Relaxed structures from a DFT study of these cases:
- an inhibitor layer of octylphosphonic acid (bound by OctPO3H2 → OctPO3H2*) on amorphous Al2O3 with 7.2 OH per nm²
- a full inhibitor layer of octylphosphonic acid (bound by OctPO3H2 → OctPO3H2*) on amorphous Al2O3 with 7.2 OH per nm²

They can include metastable forms and reference structures, such as a clean host or a free molecule. Learned potentials proposed many of the starting structures, and made any amorphous part.

A slab (Al36H14O61), relaxed in r2SCAN+rVV10 with the first 52 atoms held:
111
Lattice="10.3634 0 0 -0.0736 10.699 0 0 0 37.5" pbc="T T F"
H 0.559 4.656 6
H 9.607 0.713 6.199
H 5.632 10.403 6.731
O 0.467 5.129 6.829
O 9.748 10.666 6.761
H 9.216 6.821 7.071
O 5.081 10.394 7.52
H 5.85 3.325 7.611
H 1.074 0.032 7.696
O 8.667 6.339 7.703
O 9.895 2.857 7.856
O 7.309 9.059 7.923
O 7.394 1.112 8.008
O 5.21 2.731 8.013
O 2.407 3.369 8.13
Al 9.449 4.684 8.081
Al 1.776 5.05 8.104
O 2.843 6.349 8.106
Al 8.641 10.293 8.097
O 1.708 0.529 8.281
Al 1.059 2.227 8.485
Al 5.694 1.061 8.626
O 7.882 4.029 8.639
O 9.609 8.793 8.656
Al 8.473 2.212 8.85
Al 5.698 9.097 8.78
Al 8.071 7.672 8.858
O 3.776 9.044 9.201
Al 3.864 3.176 9.336
O 0.419 4.942 9.326
O 9.387 0.712 9.424
Al 3.141 7.388 9.432
O 4.031 1.361 9.509
O 6.329 7.542 9.528
Al 2.936 10.63 9.5
O 5.972 10.427 9.972
Al 6.879 4.149 10.114
O 0.801 2.328 10.245
O 5.134 4.168 10.174
Al 10.305 8.272 10.16
O 1.593 7.613 10.329
O 9.011 7.104 10.36
O 7.605 2.534 10.503
O 2.728 4.054 10.619
Al 0.226 0.58 10.739
O 4.096 6.629 10.674
Al 0.954 4.024 10.782
O 1.936 10.629 10.955
O 7.274 5.504 11.122
Al 5.875 6.843 11.183
O 9.971 9.604 11.252
Al 4.009 4.947 11.604
Al 5.887 10.123 11.642
Al 8.892 5.934 11.701
O 10.054 4.545 11.952
Al 8.015 1.818 12.088
Al 1.987 7.267 12.083
O 9.744 1.33 12.21
O 6.371 8.449 12.191
O 4.388 10.533 12.501
O 6.89 0.554 12.576
O 2.475 5.649 12.568
O 5.235 5.971 12.621
O 0.265 7.42 12.663
Al 2.551 10.396 12.689
O 4.513 3.569 12.77
Al 10.093 9.122 12.898
O 2.732 8.533 13.064
O 7.633 3.125 13.18
O 2.306 1.427 13.322
O 8.61 5.926 13.511
O 0.876 10.225 13.533
Al 0.396 1.204 13.711
Al 3.491 2.587 13.832
Al 6.012 3.332 13.783
Al 9.669 4.357 13.808
Al 7.06 8.504 13.872
Al 5.34 0.232 14.045
O 8.812 8.617 13.961
O 0.301 2.913 14.344
Al 2.265 5.353 14.311
Al 5.127 6.139 14.325
O 5.07 1.911 14.497
O 0.545 5.509 14.533
Al 9.956 7.036 14.459
H 1.246 3.249 14.658
O 2.621 3.737 14.799
O 6.488 7.144 14.806
O 6.615 9.989 14.786
O 9.393 0.92 14.919
O 6.045 4.714 14.918
O 3.49 6.566 14.879
Al 2.844 8.333 14.934
O 3.877 9.99 14.906
Al 7.64 5.626 15.094
O 0.979 8.04 15.174
O 8.654 4.134 15.343
Al 8.041 10.65 15.652
Al 9.168 2.509 15.863
O 8.852 6.738 15.942
H 3.881 10.066 15.877
H 0.833 8.359 16.074
H 8.568 7.583 16.347
O 7.605 1.558 16.359
O 3.004 8.611 16.692
O 8.486 9.415 16.789
H 7.002 1.768 17.07
O 10.114 2.456 17.291
H 3.047 7.867 17.29
H 0.314 3.185 17.542
H 8.974 9.667 17.574

A slab (Al36H14O61), relaxed in r2SCAN+rVV10 with the first 52 atoms held:
111
Lattice="10.3634 0 0 -0.0736 10.699 0 0 0 37.5" pbc="T T F"
H 0.559 4.656 6
H 9.607 0.713 6.199
H 5.632 10.403 6.731
O 0.467 5.129 6.829
O 9.748 10.666 6.761
H 9.216 6.821 7.071
O 5.081 10.394 7.52
H 5.85 3.325 7.611
H 1.074 0.032 7.696
O 8.667 6.339 7.703
O 9.895 2.857 7.856
O 7.309 9.059 7.923
O 7.394 1.112 8.008
O 5.21 2.731 8.013
O 2.407 3.369 8.13
Al 9.449 4.684 8.081
Al 1.776 5.05 8.104
O 2.843 6.349 8.106
Al 8.641 10.293 8.097
O 1.708 0.529 8.281
Al 1.059 2.227 8.485
Al 5.694 1.061 8.626
O 7.882 4.029 8.639
O 9.609 8.793 8.656
Al 8.473 2.212 8.85
Al 5.698 9.097 8.78
Al 8.071 7.672 8.858
O 3.776 9.044 9.201
Al 3.864 3.176 9.336
O 0.419 4.942 9.326
O 9.387 0.712 9.424
Al 3.141 7.388 9.432
O 4.031 1.361 9.509
O 6.329 7.542 9.528
Al 2.936 10.63 9.5
O 5.972 10.427 9.972
Al 6.879 4.149 10.114
O 0.801 2.328 10.245
O 5.134 4.168 10.174
Al 10.305 8.272 10.16
O 1.593 7.613 10.329
O 9.011 7.104 10.36
O 7.605 2.534 10.503
O 2.728 4.054 10.619
Al 0.226 0.58 10.739
O 4.096 6.629 10.674
Al 0.954 4.024 10.782
O 1.936 10.629 10.955
O 7.274 5.504 11.122
Al 5.875 6.843 11.183
O 9.971 9.604 11.252
Al 4.009 4.947 11.604
Al 5.887 10.121 11.641
Al 8.894 5.936 11.701
O 10.053 4.545 11.952
Al 8.014 1.818 12.088
Al 1.985 7.265 12.083
O 9.743 1.329 12.21
O 6.374 8.449 12.191
O 4.387 10.534 12.496
O 6.886 0.554 12.577
O 2.474 5.648 12.568
O 5.233 5.971 12.622
O 0.259 7.415 12.656
Al 2.552 10.395 12.69
O 4.511 3.568 12.769
Al 10.095 9.118 12.898
O 2.727 8.532 13.065
O 7.63 3.125 13.179
O 2.306 1.427 13.323
O 8.609 5.925 13.512
O 0.875 10.225 13.534
Al 0.397 1.206 13.708
Al 3.491 2.587 13.832
Al 6.009 3.335 13.78
Al 9.669 4.358 13.807
Al 7.06 8.504 13.873
Al 5.347 0.234 14.039
O 8.812 8.618 13.963
O 0.302 2.915 14.339
Al 2.265 5.353 14.311
Al 5.122 6.143 14.326
O 5.071 1.912 14.496
O 0.546 5.512 14.533
Al 9.95 7.034 14.463
H 1.245 3.25 14.655
O 2.621 3.737 14.799
O 6.485 7.144 14.806
O 6.619 9.99 14.786
O 9.398 0.922 14.92
O 6.04 4.715 14.918
O 3.484 6.57 14.878
Al 2.839 8.338 14.938
O 3.883 9.992 14.899
Al 7.636 5.623 15.095
O 0.968 8.044 15.173
O 8.649 4.13 15.34
Al 8.049 10.645 15.649
Al 9.172 2.508 15.863
O 8.847 6.733 15.943
H 3.876 10.087 15.867
H 0.767 8.486 16.006
O 7.618 1.547 16.373
H 8.569 7.578 16.353
O 3.009 8.643 16.685
O 8.521 9.407 16.774
H 6.987 1.766 17.057
O 10.131 2.471 17.285
H 2.859 7.941 17.316
H 0.33 3.208 17.515
H 8.914 9.666 17.609

A slab (Al36C32H90O73P4), relaxed in r2SCAN+rVV10 with the first 52 atoms held:
235
Lattice="10.3634 0 0 -0.0736 10.699 0 0 0 37.5" pbc="T T F"
H 0.559 4.656 6
H 9.607 0.713 6.199
H 5.632 10.403 6.731
O 0.467 5.129 6.829
O 9.748 10.666 6.761
H 9.216 6.821 7.071
O 5.081 10.394 7.52
H 5.85 3.325 7.611
H 1.074 0.032 7.696
O 8.667 6.339 7.703
O 9.895 2.857 7.856
O 7.309 9.059 7.923
O 7.394 1.112 8.008
O 5.21 2.731 8.013
O 2.407 3.369 8.13
Al 9.449 4.684 8.081
Al 1.776 5.05 8.104
O 2.843 6.349 8.106
Al 8.641 10.293 8.097
O 1.708 0.529 8.281
Al 1.059 2.227 8.485
Al 5.694 1.061 8.626
O 7.882 4.029 8.639
O 9.609 8.793 8.656
Al 8.473 2.212 8.85
Al 5.698 9.097 8.78
Al 8.071 7.672 8.858
O 3.776 9.044 9.201
Al 3.864 3.176 9.336
O 0.419 4.942 9.326
O 9.387 0.712 9.424
Al 3.141 7.388 9.432
O 4.031 1.361 9.509
O 6.329 7.542 9.528
Al 2.936 10.63 9.5
O 5.972 10.427 9.972
Al 6.879 4.149 10.114
O 0.801 2.328 10.245
O 5.134 4.168 10.174
Al 10.305 8.272 10.16
O 1.593 7.613 10.329
O 9.011 7.104 10.36
O 7.605 2.534 10.503
O 2.728 4.054 10.619
Al 0.226 0.58 10.739
O 4.096 6.629 10.674
Al 0.954 4.024 10.782
O 1.936 10.629 10.955
O 7.274 5.504 11.122
Al 5.875 6.843 11.183
O 9.971 9.604 11.252
Al 4.009 4.947 11.604
Al 5.953 10.126 11.634
Al 8.889 5.926 11.698
O 9.993 4.511 11.898
Al 8.069 1.835 12.108
Al 2.029 7.187 12.083
O 6.406 8.466 12.199
O 9.776 1.269 12.294
O 4.437 10.555 12.445
O 6.918 0.578 12.609
O 5.262 5.966 12.596
O 0.289 7.394 12.608
Al 2.626 10.359 12.633
O 4.605 3.552 12.697
O 2.523 5.612 12.722
Al 10.143 9.105 12.876
O 2.802 8.517 12.971
O 7.751 3.19 13.212
O 2.398 1.457 13.257
O 8.556 5.937 13.501
O 0.98 10.184 13.457
Al 0.63 1.215 13.694
Al 3.596 2.593 13.737
Al 6.08 3.414 13.763
Al 9.418 4.267 13.799
Al 7.122 8.538 13.873
O 8.863 8.627 13.932
Al 5.365 0.264 13.982
O 0.138 2.856 14.211
Al 5.165 6.209 14.277
Al 9.95 6.923 14.311
O 0.448 5.362 14.445
O 5.145 1.942 14.464
Al 2.197 5.462 14.621
O 6.512 7.207 14.824
Al 2.869 8.387 14.819
O 6.488 9.938 14.831
O 3.761 10.088 14.819
H 0.699 3.2 14.919
O 2.86 3.759 14.859
O 5.99 4.754 14.912
O 3.595 6.715 14.855
O 1.062 7.869 15.042
Al 7.53 5.755 15.425
O 0.368 0.744 15.496
O 8.558 4.27 15.494
H 9.694 0.949 15.729
H 0.482 10.522 15.707
H 3.649 10.461 15.722
O 8.384 1.301 15.826
H 2.992 3.54 15.84
O 9.009 6.869 15.918
H 1.037 7.738 16.001
H 8.786 7.779 16.207
Al 7.343 10.621 16.225
Al 8.487 2.896 16.558
O 1.995 5.598 16.58
O 2.726 8.593 16.651
O 8.311 9.369 17.013
O 6.888 5.819 17.216
O 6.225 0.609 17.36
O 3.149 3.51 17.404
H 6.435 3.656 17.417
H 4.966 5.539 17.38
H 5.234 0.359 17.499
H 6.416 1.604 17.547
O 9.967 2.822 17.535
H 9.514 5.939 17.465
O 3.836 0.002 17.56
O 7.065 2.958 17.617
H 8.971 9.882 17.555
P 2.814 4.96 17.683
O 4.192 5.78 17.922
P 3.326 9.294 17.866
H 7.836 8.444 17.996
H 2.119 2.353 18.117
H 4.481 7.511 18.192
O 4.602 8.474 18.33
O 9.849 0.378 18.374
O 9.157 5.735 18.361
P 7.663 6.233 18.469
P 0.005 1.761 18.587
O 1.575 1.749 18.686
O 7.598 7.742 18.749
H 1.624 8.193 19.018
H 1.323 9.916 18.962
H 0.99 4.918 19.179
C 2.098 9.171 19.164
C 2.044 5.19 19.283
H 2.07 6.262 19.503
H 6.977 4.373 19.718
C 7.021 5.446 19.924
H 5.992 5.806 20.034
H 8.711 2.521 20.086
C 9.792 2.371 20.18
H 2.556 3.327 20.228
H 10.241 3.353 20.359
C 2.722 4.393 20.401
H 3.806 4.544 20.363
C 2.638 9.28 20.589
H 3.554 8.686 20.681
H 2.922 10.317 20.797
H 8.856 5.356 21.048
H 9.625 0.444 21.098
C 7.842 5.747 21.179
H 0.821 1.209 21.342
C 10.105 1.403 21.316
H 7.938 6.83 21.305
H 1.294 7.782 21.342
C 1.632 8.788 21.625
H 0.736 9.418 21.61
H 1.115 4.805 21.786
C 2.213 4.77 21.789
H 2.544 5.786 22.042
H 7.09 4.057 22.279
C 7.219 5.137 22.426
H 2.292 2.793 22.619
H 6.212 5.549 22.57
C 9.651 1.9 22.681
H 8.577 2.125 22.651
H 3.771 3.706 22.828
H 10.156 2.846 22.917
C 2.678 3.792 22.861
H 3.149 8.166 23.013
C 2.21 8.736 23.032
H 2.483 9.749 23.357
H 9.064 4.978 23.512
H 9.343 10.645 23.536
C 8.056 5.381 23.673
H 0.997 7.099 23.718
H 0.638 0.648 23.789
C 9.928 0.885 23.781
H 8.183 6.46 23.824
C 1.272 8.107 24.054
H 0.337 8.679 24.095
C 2.242 4.173 24.269
H 1.156 4.337 24.284
H 2.693 5.135 24.546
H 7.341 3.679 24.772
C 7.465 4.758 24.929
H 2.131 2.168 25.04
H 6.458 5.16 25.099
C 9.505 1.341 25.169
H 8.428 1.553 25.172
H 3.684 2.941 25.291
C 2.602 3.122 25.312
H 10.001 2.29 25.409
H 2.83 7.485 25.401
C 1.875 8.024 25.45
H 2.118 9.034 25.804
H 9.342 4.634 25.963
H 9.259 10.066 26.008
H 0.742 6.324 26.101
H 0.538 0.107 26.238
C 8.324 4.992 26.163
C 9.824 0.318 26.25
H 8.418 6.071 26.343
C 0.964 7.336 26.457
H 0.003 7.863 26.49
C 2.18 3.502 26.725
H 1.102 3.706 26.734
H 2.664 4.444 27.006
H 7.72 3.233 27.229
C 7.797 4.309 27.416
H 2.023 1.482 27.491
C 9.411 0.755 27.649
H 6.778 4.658 27.618
H 8.325 0.894 27.676
H 3.582 2.242 27.799
C 2.506 2.427 27.752
H 2.515 6.736 27.846
H 9.847 1.739 27.863
C 1.561 7.27 27.854
H 1.75 8.272 28.247
H 9.703 4.223 28.447
H 9.345 9.471 28.531
C 8.679 4.56 28.632
H 0.899 6.756 28.554
C 9.76 10.464 28.725
H 2.171 2.706 28.753
H 0.484 10.365 28.754
H 8.723 5.626 28.869
H 8.311 4.036 29.516
H 9.501 0.078 29.716
